Relaxed surfaces of Ca2IrO5 (Pnma)

Miller indices refer to the conventional cell with roughly a = 7.0 Å, b = 5.3 Å, c = 10.7 Å. A slab's termination, or an adsorbate's site, needn't be the most stable one. Unless it was free, the lattice is the bulk crystal's, which may come from another functional.

A (100) slab (16 Ca, 8 Ir and 40 O atoms), relaxed in r2SCAN+rVV10 with the first 26 atoms held:
64
Lattice="5.2914 0 0 0 10.5278 0 0 0 29.228" pbc="T T F"
O 2.658 4.157 12.107
O 5.279 4.157 12.107
Ca 3.969 6.1 12.18
Ir 3.969 9.914 12.39
O 1.323 6.503 12.629
O 3.969 1.239 13.063
Ir 1.323 4.651 13.302
Ca 1.323 0.836 13.512
O 0.012 9.421 13.585
O 2.633 9.421 13.585
O 1.323 2.997 14.174
Ca 3.969 2.909 14.582
O 0 5.264 14.614
O 2.646 5.264 14.614
Ca 1.323 7.618 14.646
O 3.969 7.531 15.054
O 2.658 1.107 15.643
O 5.279 1.107 15.643
Ca 3.969 9.692 15.716
Ir 3.969 5.877 15.926
O 1.323 9.289 16.165
O 3.969 4.025 16.599
Ir 1.323 0.613 16.838
Ca 1.323 4.428 17.048
O 0.012 6.371 17.121
O 2.633 6.371 17.121
O 2.474 4.776 7.948
O 3.643 7.327 7.93
Ca 3.265 2.604 8.036
O 2.362 0.536 8.104
O 4.961 1.148 8.883
Ir 3.777 5.786 8.89
Ca 3.884 9.403 8.885
O 0.837 9.274 9.224
O 4.418 3.971 9.386
Ir 1.267 0.535 9.634
O 5.248 6.394 9.923
O 1.942 2.314 9.992
Ca 1.238 4.491 10.077
O 2.659 6.274 10.275
O 2.827 10.396 10.794
Ca 1.233 8.029 10.995
Ca 4.069 2.327 11.053
O 0.275 0.379 11.373
O 4.146 8.302 11.459
O 1.5 2.225 17.769
O 2.92 10.149 17.855
Ca 3.878 2.498 18.233
Ca 1.424 8.201 18.175
O 0.181 0.132 18.434
O 0.013 4.253 18.954
Ca 3.884 6.037 19.15
O 4.588 8.214 19.236
O 2.602 4.134 19.304
Ir 3.912 9.993 19.594
O 1.773 6.557 19.842
O 3.483 1.255 20.004
Ca 1.238 1.125 20.343
Ir 1.132 4.743 20.338
O 2.316 9.38 20.345
O 5.007 9.992 21.124
Ca 0.62 7.924 21.192
O 0.998 3.201 21.297
O 5.121 5.752 21.281

A (100) slab (16 Ca, 8 Ir and 40 O atoms, net moment 1.7 μB), relaxed in r2SCAN+rVV10 with the first 23 atoms held:
64
Lattice="5.2914 0 0 0 10.5278 0 0 0 28.7554" pbc="T T F"
O 2.658 4.157 12.107
O 5.279 4.157 12.107
Ca 3.969 6.1 12.18
Ir 3.969 9.914 12.39
O 1.323 6.503 12.629
O 3.969 1.239 13.063
Ir 1.323 4.651 13.302
Ca 1.323 0.836 13.512
O 0.012 9.421 13.585
O 2.633 9.421 13.585
O 1.323 2.997 14.174
Ca 3.969 2.909 14.582
O 0 5.264 14.614
O 2.646 5.264 14.614
Ca 1.323 7.618 14.646
O 3.969 7.531 15.054
O 2.658 1.107 15.643
O 5.279 1.107 15.643
Ca 3.969 9.692 15.716
Ir 3.969 5.877 15.926
O 1.323 9.289 16.165
O 3.969 4.025 16.599
Ir 1.323 0.613 16.838
Ca 3.969 3.034 7.742
O 0.019 5.032 7.703
O 2.627 5.032 7.703
O 3.969 7.522 7.92
Ca 1.323 7.03 8.023
O 2.692 1.131 8.52
O 5.245 1.131 8.52
Ir 3.969 5.818 8.79
O 1.323 9.249 8.991
Ca 3.969 9.523 9.126
Ir 1.323 0.615 9.649
O 3.969 4.035 9.685
O 0.038 6.448 10.003
O 2.608 6.448 10.003
Ca 1.323 4.486 10.06
O 1.323 2.236 10.581
O 2.653 10.481 11.005
O 5.284 10.481 11.005
Ca 3.969 2.328 11.061
Ca 1.323 8.174 11.119
O 3.969 8.272 11.489
Ca 1.323 4.359 16.824
O 0.034 6.376 17.124
O 2.611 6.376 17.124
O 1.323 2.236 17.796
Ca 3.969 2.297 18.064
O 0.012 10.503 18.15
O 2.634 10.503 18.15
Ca 1.323 8.313 18.326
O 3.969 8.256 18.755
O 0.034 4.228 18.937
O 2.611 4.228 18.937
Ca 3.969 6.088 19.007
Ir 3.969 9.977 19.589
O 3.969 1.327 20.077
Ca 1.323 0.992 20.158
Ir 1.323 4.517 20.226
O 1.323 6.323 20.231
O 0.068 9.6 20.659
O 2.578 9.6 20.659
O 1.323 3.294 21.457

A (101) slab (16 Ca, 8 Ir and 40 O atoms, net moment 0.6 μB), relaxed in r2SCAN+rVV10 with the first 25 atoms held:
64
Lattice="5.2914 0 0 0 12.6824 0 0 0 26.7605" pbc="T T F"
Ir 3.969 3.639 11.429
O 1.323 0.271 11.581
O 3.969 10.874 11.639
Ca 3.969 0.426 11.968
Ca 1.323 6.803 12.022
O 0.012 4.715 12.146
O 2.633 4.715 12.146
Ir 3.969 8.962 12.113
Ca 1.323 10.79 12.236
O 3.969 7.103 12.311
O 3.969 2.477 13.02
Ca 1.323 3.061 13.169
O 0.012 9.218 13.38
O 2.633 9.218 13.38
O 2.658 12.204 13.854
O 5.279 12.204 13.854
Ca 3.969 5.678 14.066
O 1.323 6.262 14.214
O 1.323 1.636 14.923
Ca 3.969 10.631 14.998
O 2.658 4.024 15.089
O 5.279 4.024 15.089
Ir 1.323 12.46 15.121
Ca 3.969 1.936 15.212
Ca 1.323 8.314 15.266
O 2.376 8.24 7.892
O 1.181 2.349 8.38
O 4.999 8.836 8.418
Ca 4.01 2.058 8.494
O 3.476 4.41 8.562
O 0.096 0.014 9.101
Ca 3.956 6.951 9.115
Ir 1.326 8.667 9.294
Ca 3.962 10.78 9.32
O 2.901 0.313 9.394
O 1.627 10.48 9.433
Ca 1.339 4.364 9.619
O 1.099 6.66 9.641
O 4.22 4.748 9.789
Ir 1.31 1.135 9.891
O 2.933 8.501 10.512
O 5.021 2.25 10.562
O 2.376 2.618 10.739
O 0.36 8.815 11.041
O 1.04 10.602 15.7
Ir 1.263 5.198 15.781
O 4.931 6.487 16.124
O 5.144 0.424 16.384
O 3.341 9.002 16.361
O 2.551 12.498 16.694
O 2.378 6.579 16.757
Ca 3.934 4.43 17.227
Ca 1.335 1.966 17.412
O 3.749 2.184 17.477
O 1.176 4.325 17.549
Ir 3.931 7.6 17.531
O 0.254 8.461 17.894
Ca 1.86 10.267 17.881
Ir 4.047 0.179 18.008
O 4.288 6.12 18.712
Ca 1.257 6.515 18.728
O 2.808 8.314 18.831
O 0.198 0.615 19.002
O 3.335 11.596 19.047

A (101) slab (16 Ca, 8 Ir and 40 O atoms, net moment 0.5 μB), relaxed in r2SCAN+rVV10 with the first 25 atoms held:
64
Lattice="5.2914 0 0 0 12.6824 0 0 0 26.7605" pbc="T T F"
Ir 3.969 3.639 11.429
O 1.323 0.271 11.581
O 3.969 10.874 11.639
Ca 3.969 0.426 11.968
Ca 1.323 6.803 12.022
O 0.012 4.715 12.146
O 2.633 4.715 12.146
Ir 3.969 8.962 12.113
Ca 1.323 10.79 12.236
O 3.969 7.103 12.311
O 3.969 2.477 13.02
Ca 1.323 3.061 13.169
O 0.012 9.218 13.38
O 2.633 9.218 13.38
O 2.658 12.204 13.854
O 5.279 12.204 13.854
Ca 3.969 5.678 14.066
O 1.323 6.262 14.214
O 1.323 1.636 14.923
Ca 3.969 10.631 14.998
O 2.658 4.024 15.089
O 5.279 4.024 15.089
Ir 1.323 12.46 15.121
Ca 3.969 1.936 15.212
Ca 1.323 8.314 15.266
O 2.372 8.23 7.89
O 1.19 2.349 8.38
O 4.998 8.838 8.416
Ca 4.009 2.057 8.492
O 3.473 4.408 8.563
O 0.1 0.015 9.096
Ca 3.96 6.949 9.117
Ir 1.327 8.666 9.291
Ca 3.968 10.784 9.321
O 2.903 0.312 9.397
O 1.63 10.477 9.42
Ca 1.337 4.362 9.623
O 1.092 6.664 9.638
O 4.22 4.748 9.788
Ir 1.312 1.135 9.891
O 2.935 8.5 10.508
O 5.021 2.249 10.558
O 2.373 2.617 10.746
O 0.364 8.819 11.037
O 1.036 10.604 15.702
Ir 1.248 5.181 15.79
O 4.921 6.485 16.126
O 5.147 0.419 16.381
O 3.328 8.992 16.363
O 2.358 6.538 16.734
O 2.557 12.498 16.69
Ca 3.911 4.395 17.261
Ca 1.345 1.962 17.429
O 3.762 2.141 17.499
Ir 3.911 7.575 17.527
O 1.231 4.267 17.603
O 0.235 8.426 17.895
Ca 1.846 10.236 17.881
Ir 4.059 0.153 18.006
O 4.261 6.092 18.713
Ca 1.236 6.441 18.72
O 2.78 8.28 18.824
O 0.218 0.556 18.996
O 3.315 11.584 19.033

A (011) slab (24 Ca, 12 Ir and 60 O atoms, net moment 2.9 μB), relaxed in r2SCAN+rVV10 with the first 38 atoms held:
96
Lattice="7.0716 0 0 0 11.7828 0 0 0 29.2034" pbc="T T F"
Ca 0.032 1.51 12.113
Ca 3.503 7.401 12.113
O 3.536 4.703 12.238
O 0 10.595 12.238
Ca 3.568 2.005 12.362
Ca 7.039 7.897 12.362
O 1.029 5.698 12.724
O 2.507 11.589 12.724
O 1.551 3.002 12.864
O 1.985 8.894 12.864
Ir 2.224 4.657 13.695
Ir 1.312 10.549 13.695
Ca 5.97 4.856 13.795
Ca 4.638 10.748 13.795
O 6.043 2.531 14.093
O 4.565 8.423 14.093
O 0.44 0.243 14.438
O 3.096 6.135 14.438
O 3.536 3.515 14.602
O 0 9.407 14.602
O 3.976 0.895 14.766
O 6.631 6.787 14.766
O 1.029 4.499 15.11
O 2.507 10.39 15.11
Ca 1.102 2.174 15.408
Ca 2.434 8.066 15.408
Ir 4.848 2.373 15.508
Ir 5.76 8.264 15.508
O 5.521 4.028 16.34
O 5.087 9.919 16.34
O 6.043 1.332 16.479
O 4.565 7.224 16.479
Ca 3.503 5.025 16.841
Ca 0.032 10.916 16.841
O 3.536 2.327 16.966
O 0 8.218 16.966
Ca 7.039 5.521 17.09
Ca 3.568 11.412 17.09
O 1.289 0.12 7.378
O 3.502 6.773 7.589
O 0.598 7.582 7.776
O 2.892 2.207 7.901
Ca 3.516 4.398 7.933
Ca 0.686 9.801 8.216
O 1.619 5.167 8.536
Ir 1.587 1.141 8.797
Ir 2.058 6.998 8.791
Ca 5.556 7.237 8.939
O 5.032 11.024 9.094
O 5.768 4.971 9.2
O 2.511 8.836 9.157
Ca 4.892 1.569 9.305
O 0.346 2.296 9.494
O 0.554 11.464 9.886
O 3.721 3.447 10.029
O 6.546 8.999 10.022
O 2.862 0.823 10.078
O 3.655 6.387 10.071
O 1.086 6.907 10.399
Ca 0.822 4.577 10.553
Ir 5.909 10.666 10.661
Ir 4.748 4.847 10.776
Ca 2.566 10.405 10.785
O 5.189 0.61 11.438
O 5.945 3.598 11.577
O 4.566 9.685 11.62
O 5.59 6.303 11.746
O 2.054 6.618 17.458
O 1.03 3.236 17.583
O 2.409 9.324 17.626
O 1.653 0.529 17.766
Ca 6.102 2.516 18.418
Ir 1.213 8.074 18.427
Ir 2.373 2.255 18.542
Ca 4.358 8.344 18.651
O 4.621 6.014 18.804
O 6.398 0.316 19.125
O 0.119 6.535 19.133
O 3.01 3.923 19.182
O 0.185 9.474 19.174
O 4.09 1.458 19.317
O 3.882 10.626 19.71
Ca 1.356 11.352 19.899
O 6.046 4.086 20.047
O 2.232 7.951 20.003
O 1.496 1.898 20.11
Ca 2.02 5.684 20.265
Ir 5.594 5.924 20.412
Ir 5.123 11.781 20.406
O 5.155 7.754 20.667
Ca 4.222 3.121 20.987
Ca 7.052 8.524 21.271
O 6.428 10.715 21.302
O 4.134 5.34 21.427
O 7.038 6.149 21.614
O 4.825 1.019 21.826

A (001) slab (8 Ca, 4 Ir and 20 O atoms), relaxed in r2SCAN+rVV10 with the first 12 atoms held:
32
Lattice="5.2914 0 0 0 7.0716 0 0 0 24.9929" pbc="T T F"
Ca 3.969 4.638 10.7
O 0.012 2.507 10.972
O 2.633 2.507 10.972
O 1.323 5.087 11.103
O 3.969 0.44 12.132
Ca 1.323 0.032 12.219
Ca 1.323 3.568 12.774
O 3.969 3.976 12.861
O 1.323 1.551 13.89
O 0.012 6.043 14.021
O 2.633 6.043 14.021
Ca 3.969 1.102 14.292
O 1.323 6.828 7.679
Ca 3.969 6.612 7.975
O 3.969 1.798 8.626
O 2.653 4.612 8.695
O 5.284 4.612 8.695
Ca 1.323 2.595 9.021
Ir 1.323 5.796 9.259
O 2.685 6.974 9.989
O 5.252 6.974 9.989
Ir 3.969 1.317 10.486
Ir 3.969 4.852 14.506
O 2.685 3.439 15.004
O 5.252 3.439 15.004
Ir 1.323 2.26 15.734
Ca 1.323 6.131 15.972
O 2.653 1.076 16.297
O 5.284 1.076 16.297
O 3.969 5.334 16.367
Ca 3.969 3.076 17.017
O 1.323 3.292 17.314
